Relaxed surfaces of Zr3PtAl2N (Fd-3m)

Miller indices refer to the conventional cell with roughly a = 12.1 Å. A slab's termination, or an adsorbate's site, needn't be the most stable one. Unless it was free, the lattice is the bulk crystal's, which may come from another functional.

A (111) slab (16 Al, 8 N, 8 Pt and 24 Zr atoms), relaxed in PBEsol with the first 21 atoms held:
56
Lattice="8.5363 0 0 -4.2682 7.3927 0 0 0 27.333" pbc="T T F"
Zr 4.795 0.304 11.98
Zr 8.01 0.304 11.98
Zr 6.402 3.088 11.98
N 0 2.464 12.422
N 4.268 2.464 12.422
Pt -2.134 6.161 12.422
N 2.134 6.161 12.422
Zr 2.134 1.84 12.863
Zr 0.527 4.624 12.863
Zr 3.742 4.624 12.863
Al -2.134 4.561 14.47
Al -3.52 6.961 14.47
Al -0.749 6.961 14.47
Zr -0.527 2.16 14.606
Zr 4.795 2.16 14.606
Zr 2.134 6.769 14.606
Al 2.134 3.696 15.081
Pt 2.134 1.232 15.907
N 6.402 1.232 15.907
Pt 0 4.928 15.907
Pt 4.268 4.928 15.907
Al -0.738 2.038 7.518
Al 5.006 2.038 7.518
Al 2.134 7.012 7.518
Zr 2.134 1.813 7.768
Zr 0.503 4.638 7.768
Zr 3.765 4.638 7.768
Al -2.134 6.161 8.078
Pt -2.134 3.724 8.934
N 2.134 3.696 8.889
Pt -4.244 7.379 8.934
Pt -0.024 7.379 8.934
Al 6.402 1.232 9.756
Zr 0.556 2.785 10.244
Zr 3.712 2.785 10.244
Zr 2.134 5.518 10.244
Al 2.134 0.375 10.384
Al -0.742 5.357 10.384
Al 5.011 5.357 10.384
Al -2.134 6.161 16.758
Zr 4.783 0.297 17.176
Zr 8.022 0.297 17.176
Zr 6.402 3.102 17.176
Al 0.743 2.893 17.364
Al 3.526 2.893 17.364
Al 2.134 5.303 17.364
Zr 2.134 0.612 18.945
Zr -0.537 5.239 18.945
Zr 4.805 5.239 18.945
N 4.279 0.007 19.421
N 8.525 0.007 19.421
Pt 2.134 3.696 19.359
N 6.402 3.683 19.421
Zr -0.552 2.145 19.733
Zr 4.82 2.145 19.733
Zr 2.134 6.798 19.733

A (110) slab (24 Al, 12 N, 12 Pt and 36 Zr atoms), relaxed in PBEsol with the first 28 atoms held:
84
Lattice="8.5363 0 0 0 12.0722 0 0 0 26.4189" pbc="T T F"
Pt 0 0 11.768
Pt 4.268 0 11.768
Zr 6.402 2.254 11.768
Al 0.749 2.489 11.768
Al 3.52 2.489 11.768
Zr 2.134 5.272 11.768
N 0 6.036 11.768
N 4.268 6.036 11.768
Zr 6.402 6.8 11.768
Al 5.017 9.583 11.768
Al 7.788 9.583 11.768
Zr 2.134 9.819 11.768
Al 2.134 0.529 13.154
Al 6.402 11.543 13.154
Zr 4.795 4.527 13.376
Zr 8.01 4.527 13.376
Zr 0.527 7.545 13.376
Zr 3.742 7.545 13.376
Pt 2.134 3.018 13.902
N 6.402 3.018 13.902
N 2.134 9.054 13.902
Pt 6.402 9.054 13.902
Zr 4.795 1.509 14.429
Zr 8.01 1.509 14.429
Zr 0.527 10.563 14.429
Zr 3.742 10.563 14.429
Al 2.134 5.507 14.651
Al 6.402 6.565 14.651
Zr 2.134 0.692 7.505
Al 0.771 3.581 7.464
Al 3.497 3.581 7.464
Al 5.039 8.491 7.464
Al 7.765 8.491 7.464
Zr 6.402 11.38 7.505
Zr 6.402 3.909 7.63
Zr 2.134 8.163 7.63
N 0 0 7.691
N 4.268 0 7.691
Pt 0 6.036 7.739
Pt 4.268 6.036 7.739
Al 2.134 5.463 8.865
Al 6.402 6.609 8.865
Zr 4.802 1.542 9.053
Zr 8.003 1.542 9.053
Zr 0.534 10.53 9.053
Zr 3.734 10.53 9.053
N 6.402 3.043 9.634
N 2.134 9.029 9.634
Pt 2.134 3.009 9.666
Pt 6.402 9.064 9.666
Zr 4.803 4.521 10.19
Zr 8.001 4.521 10.19
Zr 0.535 7.551 10.19
Zr 3.733 7.551 10.19
Al 2.134 0.512 10.367
Al 6.402 11.56 10.367
N 0 0 16.03
N 4.268 0 16.03
Zr 2.134 0.749 16.047
Al 0.734 3.542 16.007
Al 3.534 3.542 16.007
Zr 6.402 3.835 16.034
Pt 0 6.036 16.034
Pt 4.268 6.036 16.034
Zr 2.134 8.237 16.034
Al 5.002 8.53 16.007
Al 7.802 8.53 16.007
Zr 6.402 11.323 16.047
Al 2.134 5.575 17.525
Al 6.402 6.497 17.525
Zr 4.874 1.495 17.627
Zr 7.93 1.495 17.627
Zr 0.606 10.577 17.627
Zr 3.662 10.577 17.627
Pt 2.134 3.052 18.076
Pt 6.402 9.021 18.076
N 6.402 3.059 18.293
N 2.134 9.013 18.293
Zr 4.664 4.36 18.515
Zr 8.141 4.36 18.515
Zr 0.396 7.712 18.515
Zr 3.872 7.712 18.515
Al 2.134 0.746 18.889
Al 6.402 11.326 18.889

A (100) slab (16 Al, 8 N, 8 Pt and 24 Zr atoms), relaxed in PBEsol with the first 21 atoms held:
56
Lattice="8.5363 0 0 0 8.5363 0 0 0 26.3275" pbc="T T F"
N 2.134 2.134 11.282
Pt 6.402 2.134 11.282
N 2.134 6.402 11.282
Pt 6.402 6.402 11.282
Al 5.017 0 11.812
Al 7.788 0 11.812
Zr 2.134 0 12.047
Zr 0.527 2.661 12.791
Zr 3.742 2.661 12.791
Zr 0.527 5.876 12.791
Zr 3.742 5.876 12.791
Zr 6.402 4.268 13.536
Al 6.402 1.386 13.771
Al 6.402 7.151 13.771
Pt 0 0 14.3
Pt 4.268 0 14.3
N 0 4.268 14.3
N 4.268 4.268 14.3
Al 2.134 1.386 14.83
Al 2.134 7.151 14.83
Zr 2.134 4.268 15.065
Zr 2.134 0 7.745
Al 2.134 2.965 7.723
Al 2.134 5.572 7.723
N 0.085 0 8.494
N 4.183 0 8.494
Pt 0.076 4.268 8.485
Pt 4.192 4.268 8.485
Al 6.402 2.913 8.709
Al 6.402 5.623 8.709
Zr 6.402 0 9.053
Zr 0.496 1.665 9.716
Zr 3.772 1.665 9.716
Zr 0.496 6.872 9.716
Zr 3.772 6.872 9.716
Zr 2.134 4.268 10.59
Al 5.055 4.268 10.825
Al 7.75 4.268 10.825
Zr 4.802 2.657 15.805
Zr 8.003 2.657 15.805
Zr 4.802 5.879 15.805
Zr 8.003 5.879 15.805
Zr 6.402 0 16.504
Al 0.755 0 16.823
Al 3.513 0 16.823
N 6.402 2.09 17.272
Pt 2.134 2.181 17.309
Pt 2.134 6.355 17.309
N 6.402 6.446 17.272
Zr 6.402 4.268 17.917
Al 0.78 4.268 17.987
Al 3.488 4.268 17.987
Zr 4.837 1.654 18.696
Zr 7.968 1.654 18.696
Zr 4.837 6.883 18.696
Zr 7.968 6.883 18.696

A (211) slab (40 Al, 20 N, 20 Pt and 60 Zr atoms), relaxed in PBEsol with the first 52 atoms held:
140
Lattice="8.5363 0 0 0 20.9096 0 0 0 27.3211" pbc="T T F"
Zr 0.527 3.044 11.5
Zr 3.742 3.044 11.5
Zr 0.527 8.271 11.5
Zr 3.742 8.271 11.5
Al 6.402 1.437 11.564
Al 0.749 15.377 11.628
Al 3.52 15.377 11.628
Zr 6.402 10.013 11.82
Zr 6.402 15.241 11.82
Al 2.134 0.826 12.428
N 2.134 6.97 12.428
Pt 6.402 6.97 12.428
Al 2.134 13.114 12.428
Pt 2.134 17.425 12.428
N 6.402 17.425 12.428
Zr 6.402 3.926 13.036
Zr 6.402 19.608 13.036
Al 0.749 19.473 13.228
Al 3.52 19.473 13.228
Al 6.402 12.503 13.293
Zr 0.527 5.669 13.357
Zr 3.742 5.669 13.357
Zr 0.527 10.896 13.357
Zr 3.742 10.896 13.357
N 0 3.485 13.661
N 4.268 3.485 13.661
Pt 0 13.94 13.661
Pt 4.268 13.94 13.661
Zr 4.795 1.301 13.965
Zr 8.01 1.301 13.965
Al 2.134 15.377 14.028
Zr 4.795 16.983 13.965
Zr 8.01 16.983 13.965
Al 5.017 8.407 14.093
Al 7.788 8.407 14.093
Zr 2.134 3.044 14.285
Zr 2.134 8.271 14.285
Pt 2.134 0 14.893
N 6.402 0 14.893
Al 6.402 6.144 14.893
N 2.134 10.455 14.893
Pt 6.402 10.455 14.893
Al 6.402 14.765 14.893
Zr 2.134 12.639 15.501
Zr 2.134 17.866 15.501
Al 5.017 12.503 15.693
Al 7.788 12.503 15.693
Zr 4.795 3.926 15.821
Zr 8.01 3.926 15.821
Al 2.134 5.533 15.757
Zr 4.795 19.608 15.821
Zr 8.01 19.608 15.821
Al 2.134 6.212 7.654
Pt 6.402 20.515 7.734
N 2.134 20.528 7.978
Zr 6.402 17.697 8.238
Al 6.402 5.643 8.324
Al 0.77 12.563 8.344
Al 3.498 12.563 8.344
Zr 6.402 12.57 8.258
Zr 0.415 19.572 8.438
Zr 3.854 19.572 8.438
Zr 0.508 4.032 8.558
Zr 3.76 4.032 8.558
N 0.011 17.358 8.709
N 4.258 17.358 8.709
Pt 0.044 6.987 8.891
Pt 4.224 6.987 8.891
Al 2.134 8.487 8.995
Al 5.035 1.442 9.075
Al 7.769 1.442 9.075
Zr 4.782 10.021 9.061
Zr 8.023 10.021 9.061
Zr 4.801 15.223 9.089
Zr 8.003 15.223 9.089
Zr 2.134 1.266 9.299
Zr 2.134 16.941 9.386
N 2.134 3.459 9.918
Pt 6.402 3.495 9.927
Pt 2.134 14.015 9.914
Al 6.402 7.816 9.968
N 6.402 13.928 9.987
Al 6.402 20.036 10.097
Zr 2.134 5.624 10.614
Zr 2.134 10.879 10.615
Al 5.033 5.512 10.787
Al 7.772 5.512 10.787
Al 2.134 19.438 10.817
Zr 4.797 12.639 10.929
Zr 8.007 12.639 10.929
Zr 4.775 17.849 10.942
Zr 8.029 17.849 10.942
Pt 0.022 0.005 11.17
Pt 4.247 0.005 11.17
N 4.295 10.45 11.181
N 8.51 10.45 11.181
Pt 0.009 6.973 16.103
Pt 4.259 6.973 16.103
N 0.008 17.432 16.177
N 4.26 17.432 16.177
Zr 0.507 9.987 16.376
Zr 3.761 9.987 16.376
Zr 0.522 15.229 16.44
Zr 3.746 15.229 16.44
Al 0.772 1.478 16.527
Al 3.496 1.478 16.527
Al 6.402 8.413 16.53
Zr 6.402 1.359 16.713
Zr 6.402 16.991 16.72
Pt 2.134 3.507 17.414
N 6.402 3.53 17.411
Al 2.134 7.797 17.406
Pt 6.402 13.846 17.387
N 2.134 13.9 17.361
Al 2.134 20.084 17.357
Zr 6.402 5.709 17.842
Zr 6.402 10.912 17.909
Al 0.725 5.559 18.204
Al 3.543 5.559 18.204
Zr 0.529 12.594 18.23
Zr 3.739 12.594 18.23
Pt 4.309 0.044 18.417
Pt 8.495 0.044 18.417
Zr 0.508 17.872 18.381
Zr 3.76 17.872 18.381
Al 6.402 19.497 18.361
N 4.322 10.48 18.594
N 8.483 10.48 18.594
Zr 4.768 2.972 18.771
Zr 8.036 2.972 18.771
Zr 4.755 8.373 18.825
Zr 8.049 8.373 18.825
Al 2.134 1.354 19.003
Zr 2.134 10.18 19.004
Al 5.037 15.132 19.082
Al 7.768 15.132 19.082
Zr 2.134 15.279 19.116
Pt 6.402 17.202 19.388
N 2.134 17.298 19.455
Al 6.402 0.853 19.694
